Relaxed surfaces of MgZnB2O5 (P-1)

Miller indices refer to the conventional cell with roughly a = 3.1 Å, b = 6.2 Å, c = 9.2 Å, alpha = 104.6°, beta = 90.6°, gamma = 91.9°. A slab's termination, or an adsorbate's site, needn't be the most stable one. Unless it was free, the lattice is the bulk crystal's, which may come from another functional.

A (10-2) slab (16 B, 8 Mg, 40 O and 8 Zn atoms), relaxed in r2SCAN:
72
Lattice="6.1873 0 0 -2.5487 10.7927 0 0 0 23.3129" pbc="T T F"
O 0.155 0.809 7.44
O 3.259 4.185 7.358
O 1.399 6.742 7.372
O 4.588 2.241 7.541
O -0.455 9.041 7.481
B 5.019 0.884 7.65
O -0.992 6.684 7.572
B 3.335 2.919 7.681
B 0.283 6.048 7.707
B -1.356 8.06 7.704
Zn 1.551 8.669 7.813
Zn 1.944 0.154 7.944
Mg 0.378 2.857 7.944
Mg 3.211 6.016 7.857
O 1.59 10.695 8.026
O 3.538 8.176 8.135
O 2.276 2.177 8.2
O 0.305 4.809 8.264
O 3.222 5.936 9.857
O 1.337 8.52 9.92
O 1.994 0.029 10.04
O 0.046 2.563 9.963
B 4.938 2.681 10.344
O 4.513 4.028 10.32
Mg 0.322 4.733 10.322
B 3.258 4.682 10.324
Zn 1.59 10.528 10.253
Zn 1.984 2.022 10.42
B 0.264 7.847 10.439
Mg 3.209 7.835 10.357
B -1.421 9.846 10.428
O -0.988 8.498 10.482
O 4.088 1.695 10.729
O 2.172 4.013 10.812
O 3.462 9.963 10.763
O 0.327 6.603 10.927
O 3.09 7.683 12.386
O -0.044 4.323 12.55
O 1.245 10.273 12.501
O 1.879 1.798 12.584
O 4.405 5.788 12.831
Zn 3.982 1.471 12.893
B 4.839 4.44 12.885
B 3.154 6.439 12.874
B 1.028 0.812 12.969
Mg 0.209 6.45 12.955
B 0.159 9.604 12.989
Mg 3.096 9.553 12.991
O -1.096 10.258 12.993
Zn 1.827 3.758 13.06
O 5.92 0.93 13.35
O 3.973 3.464 13.273
O 2.081 5.766 13.393
O 0.196 8.35 13.456
O 3.113 9.477 15.049
O 3.691 1.316 15.113
O -0.12 6.11 15.178
O 1.828 3.591 15.287
Mg 5.588 0.636 15.369
Zn 4.023 3.339 15.369
Zn 1.867 5.617 15.5
Mg 0.206 8.27 15.456
B 2.631 0.574 15.632
B -1.413 6.225 15.609
B 3.134 8.237 15.606
B 0.948 2.609 15.663
O -1.777 7.602 15.741
O 1.379 1.252 15.772
O 3.873 5.244 15.832
O -0.376 2.684 15.873
O 2.018 7.544 15.941
O 0.158 10.101 15.955

A (10-1) slab (16 B, 8 Mg, 40 O and 8 Zn atoms), relaxed in r2SCAN:
72
Lattice="6.1873 0 0 -2.4382 9.4086 0 0 0 26.0201" pbc="T T F"
O 0.056 2.128 7.326
B 4.895 2.278 7.439
O 3.917 1.327 7.535
Zn 1.971 1.757 7.644
O 4.555 3.662 7.597
B 3.328 4.373 7.879
O 3.366 5.678 7.881
O 2.197 3.62 8.175
Mg 0.266 4.113 8.272
O 1.319 7.94 8.792
Mg 3.126 7.135 9.047
B 0.214 7.194 8.971
O -1.061 7.85 9.041
O 0.227 5.855 9.174
Zn 4.031 0.389 9.392
O 1.843 0.783 9.428
B -1.46 9.125 9.484
O 3.447 9.131 9.928
O -0.065 3.191 10.105
Zn 1.823 2.486 10.541
B 4.814 3.187 10.484
O 3.961 2.131 10.558
O 4.388 4.489 10.833
O 3.095 6.447 10.921
B 3.136 5.113 11.035
Mg 0.199 5.176 11.101
O 2.056 4.333 11.341
O 1.222 8.931 11.715
Mg 3.07 8.142 11.938
B 0.154 8.152 12.021
O 0.196 6.819 12.179
O -1.11 8.774 12.209
O 1.755 1.725 12.457
B 0.898 0.664 12.561
Zn 3.911 1.324 12.564
O 5.793 0.679 12.955
O -0.158 4.163 13.065
Zn 1.724 3.518 13.456
B 4.737 4.178 13.459
O 3.88 3.117 13.563
O 4.307 5.476 13.811
O 3.001 7.431 13.841
B 3.043 6.099 13.999
Mg 0.127 6.108 14.082
O 1.975 5.32 14.305
O 3.579 0.509 14.679
Mg 2.998 9.075 14.919
B 0.061 9.137 14.986
O 0.102 7.803 15.099
O 1.247 0.353 15.187
B 0.821 1.654 15.536
Zn 3.812 2.356 15.479
O 1.674 2.711 15.462
O 5.7 1.65 15.915
O -0.25 5.119 16.092
B 4.657 5.125 16.536
O 3.792 4.059 16.592
Zn 1.604 4.453 16.628
O 2.969 8.395 16.846
O 4.258 6.4 16.979
Mg 0.071 7.116 16.973
B 2.983 7.056 17.049
O 1.878 6.31 17.228
Mg 5.369 0.728 17.748
O 3.438 1.222 17.845
B 2.307 0.469 18.141
O -0.169 8.572 18.14
O 1.08 1.18 18.423
Zn 3.664 3.085 18.376
O 1.718 3.515 18.485
B 0.74 2.564 18.581
O -0.608 2.714 18.694
